Relaxed structures: Im-3m Na(110) on C2/m Nb6C5(021)

6 cells of Na(110) on 2 of Nb6C5(021), with [001] along [11-2]; the film is strained by +3.9% and −0.6% in the plane and −0.7% along its normal. The learned potential PET-MAD placed the film on the substrate, for up to three pairs of terminations. DFT then relaxed up to 6 Å on each side of the interface, with the rest of the substrate held and the rest of the film rigid, and the same atoms of each slab alone.

The interface (C40Na24Nb48), relaxed in r2SCAN+rVV10:
112
Lattice="4.5811 6.997 0 -6.3748 6.997 0 0 0 38.4" pbc="T T F"
Nb 0.195 5.594 7.432
Nb -0.702 12.591 7.432
C 1.035 3.77 7.618
C 0.138 10.767 7.618
C -3.653 6.654 8.032
C 1.825 6.654 8.032
Nb -4.518 8.801 8.019
Nb 0.96 8.801 8.019
Nb -2.723 4.66 8.55
Nb 2.755 4.66 8.55
C -1.851 2.627 8.658
C -2.748 9.624 8.658
Nb -1.953 7.563 9.062
Nb 3.525 7.563 9.062
C -0.88 5.586 9.242
C -1.776 12.583 9.242
Nb -0.141 3.508 9.523
Nb -1.037 10.505 9.523
C 0.892 1.562 9.852
C -0.005 8.559 9.852
Nb -4.618 6.586 10.167
Nb 0.86 6.586 10.167
Nb -3.603 9.459 10.833
Nb 1.874 9.459 10.833
C -2.736 7.49 11.009
C 2.742 7.49 11.009
Nb -1.745 5.503 11.342
Nb -2.642 12.5 11.342
C -0.914 3.455 11.599
C -1.811 10.452 11.599
Nb 0.036 1.477 11.813
Nb -0.861 8.474 11.813
C -5.488 6.409 12.198
C -0.01 6.409 12.198
Nb 0.864 4.349 12.558
Nb -0.033 11.346 12.558
C -4.557 9.365 12.785
C 0.921 9.365 12.785
Nb -3.748 7.308 13.013
Nb 1.73 7.308 13.013
C -2.739 5.342 13.356
C 2.739 5.342 13.356
Nb -1.875 3.401 13.589
Nb -2.772 10.398 13.589
Nb -0.864 6.22 14.279
Nb -1.761 13.217 14.279
C 0 4.279 14.512
C -0.897 11.276 14.512
Nb 1.009 2.313 14.854
Nb 0.112 9.31 14.854
C -4.557 7.252 15.082
C 0.921 7.252 15.082
Nb -3.589 5.278 15.314
Nb 1.888 5.277 15.316
C -2.729 3.21 15.676
C -3.629 10.208 15.678
Nb -2.781 8.143 16.064
Nb 2.696 8.141 16.065
C -1.82 6.168 16.268
C 3.653 6.164 16.271
Nb -1.009 4.102 16.521
Nb -1.907 11.097 16.521
C -0.017 2.129 16.84
C -0.912 9.127 16.841
Nb -5.529 7.183 17.024
Nb -0.045 7.185 17.032
Nb 1.857 3.033 17.727
Nb 0.966 10.032 17.723
C -3.651 8.07 18.006
C 1.829 8.068 18.012
Nb -2.598 6.115 18.346
Nb 2.869 6.104 18.354
C -1.85 4.048 18.59
C -2.754 11.035 18.597
Nb -0.821 2.08 18.825
Nb -1.71 9.078 18.828
C -0.872 6.994 19.193
C -1.783 13.98 19.192
Nb -0.055 4.944 19.489
Nb -0.955 11.937 19.472
Nb -4.605 7.839 19.846
C 0.009 9.949 19.841
C 0.89 2.947 19.857
Nb 0.891 7.844 19.865
C -3.772 5.878 20.338
Nb -2.912 4.02 20.426
Nb 2.565 3.991 20.445
C 1.737 5.886 20.375
Na -1.913 6.901 21.564
Na 3.811 6.707 21.69
Na -0.481 2.862 22.11
Na -0.905 9.994 22.183
Na 0.865 5.916 22.729
Na -3.941 8.939 23.068
Na -3.322 4.856 24.181
Na 2.054 8.357 24.983
Na -2.724 11.541 25.048
Na -1.413 7.804 25.375
Na 0.015 4.203 25.522
Na -5.387 7.635 25.566
Na -1.236 2.542 28.268
Na -2.598 6.041 28.268
Na 1.054 6.041 28.268
Na -3.959 9.539 28.268
Na -0.307 9.539 28.268
Na -1.669 13.038 28.268
Na -3.743 4.296 31.203
Na -0.091 4.296 31.203
Na -5.104 7.794 31.203
Na -1.452 7.794 31.203
Na 2.2 7.794 31.203
Na -2.814 11.293 31.203

The strained slab of Im-3m Na(110) alone (Na24), relaxed in r2SCAN+rVV10:
24
Lattice="4.5811 6.997 0 -6.3748 6.997 0 0 0 22.4" pbc="T T F"
Na -1.224 2.552 6.611
Na -2.582 6.05 6.614
Na 1.07 6.051 6.607
Na -3.946 9.547 6.615
Na -0.294 9.549 6.606
Na -1.653 13.05 6.613
Na -3.726 4.297 9.674
Na -0.073 4.301 9.674
Na -5.089 7.797 9.677
Na -1.437 7.801 9.674
Na 2.215 7.795 9.674
Na -2.796 11.297 9.675
Na -1.215 2.546 12.653
Na -2.577 6.045 12.653
Na 1.075 6.045 12.653
Na -3.938 9.543 12.653
Na -0.286 9.543 12.653
Na -1.648 13.041 12.653
Na -3.722 4.299 15.589
Na -0.07 4.299 15.589
Na -5.083 7.798 15.589
Na -1.431 7.798 15.589
Na 2.221 7.798 15.589
Na -2.793 11.296 15.589

The interface (C40Na24Nb48), relaxed in r2SCAN+rVV10:
112
Lattice="4.5811 6.997 0 -6.3748 6.997 0 0 0 38.4" pbc="T T F"
Nb -0.764 4.841 7.555
Nb -1.661 11.838 7.555
C 0.053 2.967 7.683
C -0.844 9.964 7.683
Nb -5.502 7.992 8.148
Nb -0.024 7.992 8.148
C -4.609 5.892 8.165
C 0.869 5.892 8.165
Nb 1.745 3.814 8.688
Nb 0.848 10.811 8.688
C -3.723 8.787 8.767
C 1.755 8.787 8.767
Nb -2.921 6.779 9.136
Nb 2.557 6.779 9.136
C -1.821 4.778 9.363
C -2.717 11.775 9.363
Nb -1.031 2.748 9.641
Nb -1.928 9.744 9.641
Nb 0.002 5.673 10.349
Nb -0.895 12.67 10.349
C 0.884 3.725 10.572
C -0.013 10.722 10.572
Nb -4.518 8.742 10.945
Nb 0.96 8.742 10.945
C -3.655 6.673 11.119
C 1.822 6.673 11.119
Nb -2.682 4.69 11.367
Nb 2.796 4.69 11.367
C -1.849 2.633 11.732
C -2.746 9.63 11.732
Nb -1.878 7.577 12.09
Nb 3.6 7.577 12.09
C -0.926 5.587 12.329
C -1.823 12.584 12.329
Nb -0.105 3.528 12.546
Nb -1.001 10.525 12.546
C 0.897 1.552 12.899
C 0 8.549 12.899
Nb -4.614 6.608 13.132
Nb 0.864 6.608 13.132
Nb -3.603 9.427 13.822
Nb 1.875 9.427 13.822
C -2.739 7.486 14.055
C 2.739 7.486 14.055
Nb -1.73 5.52 14.397
Nb -2.627 12.517 14.397
C -0.921 3.462 14.625
C -1.818 10.459 14.625
Nb 0.033 1.481 14.853
Nb -0.864 8.478 14.853
C -5.478 6.414 15.22
C 0 6.414 15.22
Nb 0.864 4.344 15.594
Nb -0.034 11.344 15.593
C -4.555 9.366 15.804
C 0.924 9.367 15.799
Nb -3.754 7.311 16.059
Nb 1.726 7.309 16.056
C -2.745 5.338 16.391
C 2.736 5.336 16.389
Nb -1.89 3.388 16.629
Nb -2.787 10.382 16.633
Nb -0.871 6.235 17.263
Nb -1.765 13.229 17.268
C -0.013 4.286 17.548
C -0.912 11.285 17.549
Nb 1.019 2.311 17.843
Nb 0.12 9.313 17.831
C -4.548 7.254 18.15
C 0.932 7.26 18.136
Nb -3.541 5.301 18.367
Nb 1.938 5.302 18.364
C -2.749 3.21 18.737
C -3.65 10.2 18.751
Nb -2.768 8.148 19.169
Nb 2.715 8.156 19.159
Nb -0.945 4.114 19.427
C -1.809 6.146 19.366
C 3.659 6.152 19.368
Nb -1.852 11.112 19.437
C -0.015 2.167 19.934
C -0.915 9.162 19.918
Nb -5.537 7.214 20.005
Nb -0.052 7.224 19.98
Nb 0.827 10.005 20.631
Nb 1.731 2.983 20.657
C -3.859 8.169 21.012
C 1.617 8.195 20.981
Na 2.568 5.952 21.651
Na -2.557 5.976 21.753
Na -1.963 9.236 22.233
Na -1.086 2.344 22.263
Na -0.927 12.121 22.703
Na 0.743 7.926 23.344
Na -4.596 8.169 23.605
Na 0.524 4.436 24.475
Na -3.254 3.874 25.097
Na 3.418 7.231 25.421
Na -2.473 10.74 25.435
Na -1.676 7.258 25.497
Na -0.651 1.972 28.222
Na -2.013 5.471 28.222
Na 1.639 5.471 28.222
Na -3.374 8.969 28.222
Na 0.278 8.969 28.222
Na -1.084 12.467 28.222
Na -3.158 3.725 31.158
Na 0.494 3.725 31.158
Na -4.519 7.224 31.158
Na -0.867 7.224 31.158
Na 2.785 7.224 31.158
Na -2.229 10.722 31.158

The interface (C40Na24Nb48), relaxed in r2SCAN+rVV10:
112
Lattice="4.5811 6.997 0 -6.3748 6.997 0 0 0 38.4" pbc="T T F"
C -1.599 4.611 7.216
C -2.496 11.608 7.216
Nb -0.824 2.847 7.54
Nb -1.721 9.844 7.54
Nb 0.039 5.625 8.149
Nb -0.858 12.622 8.149
C 0.904 3.679 8.232
C 0.007 10.676 8.232
C -3.662 6.708 8.758
C 1.815 6.708 8.758
Nb -4.56 8.717 8.773
Nb 0.917 8.717 8.773
Nb -2.732 4.697 8.948
Nb 2.746 4.697 8.948
C -1.84 2.643 9.403
C -2.737 9.64 9.403
Nb -1.93 7.546 9.789
Nb 3.548 7.546 9.789
C -0.928 5.578 9.999
C -1.825 12.575 9.999
Nb -0.121 3.539 10.342
Nb -1.018 10.536 10.342
C 0.906 1.56 10.623
C 0.009 8.557 10.623
Nb -4.615 6.593 10.909
Nb 0.863 6.593 10.909
Nb -3.589 9.447 11.543
Nb 1.889 9.447 11.543
C -2.738 7.487 11.756
C 2.74 7.487 11.756
Nb -1.735 5.52 12.093
Nb -2.632 12.517 12.093
C -0.931 3.458 12.361
C -1.828 10.455 12.361
Nb 0.038 1.472 12.569
Nb -0.859 8.47 12.569
C -5.478 6.414 12.937
C 0 6.414 12.937
Nb 0.864 4.349 13.304
Nb -0.033 11.346 13.304
C -4.557 9.365 13.531
C 0.921 9.365 13.531
Nb -3.748 7.308 13.759
Nb 1.73 7.308 13.759
C -2.739 5.342 14.102
C 2.739 5.342 14.102
Nb -1.875 3.401 14.335
Nb -2.772 10.398 14.335
Nb -0.864 6.22 15.025
Nb -1.761 13.217 15.025
C 0 4.279 15.258
C -0.897 11.276 15.258
Nb 1.012 2.312 15.607
Nb 0.113 9.307 15.607
C 0.911 7.25 15.829
C -4.565 7.251 15.825
Nb -3.605 5.264 16.058
Nb 1.874 5.264 16.059
C -2.734 3.196 16.432
C -3.627 10.197 16.431
Nb -2.807 8.14 16.817
Nb 2.668 8.134 16.819
C -1.826 6.158 17.02
C 3.656 6.157 17.024
Nb -0.964 4.091 17.222
Nb -1.856 11.091 17.226
C -0.011 2.11 17.581
C -0.908 9.108 17.591
Nb -5.51 7.173 17.798
Nb -0.04 7.174 17.801
Nb 1.902 3.088 18.512
Nb 0.998 10.07 18.524
C 1.818 8.038 18.777
C -3.653 8.051 18.767
Nb -2.599 6.034 19.021
Nb 2.892 6.039 19.03
C -1.795 4.03 19.383
C -2.674 11.038 19.385
Nb -0.873 2.027 19.524
Nb -1.774 9.025 19.547
Nb -0.001 4.873 20.013
C -0.911 6.924 19.993
C -1.782 13.925 19.982
Nb -0.877 11.87 20.051
C 0.816 2.869 20.52
C -0.047 9.87 20.546
Nb 0.775 7.92 20.59
Nb -4.695 7.959 20.572
Na -3.697 10.867 21.727
Na -2.556 3.701 21.834
Na -2.228 6.859 22.27
Na 3.716 6.968 22.337
Na -0.879 9.913 22.891
Na 0.669 5.895 23.214
Na -4.986 8.714 24.34
Na 1.932 8.481 25.148
Na -4.185 5.23 25.204
Na -3.113 11.745 25.495
Na -0.672 4.507 25.699
Na -1.646 8.092 25.65
Na -1.536 2.938 28.395
Na -2.897 6.436 28.395
Na 0.754 6.436 28.395
Na -4.259 9.935 28.395
Na -0.607 9.935 28.395
Na -1.968 13.433 28.395
Na -4.043 4.691 31.331
Na -0.391 4.691 31.331
Na -5.404 8.19 31.331
Na -1.752 8.19 31.331
Na 1.9 8.19 31.331
Na -3.113 11.688 31.331
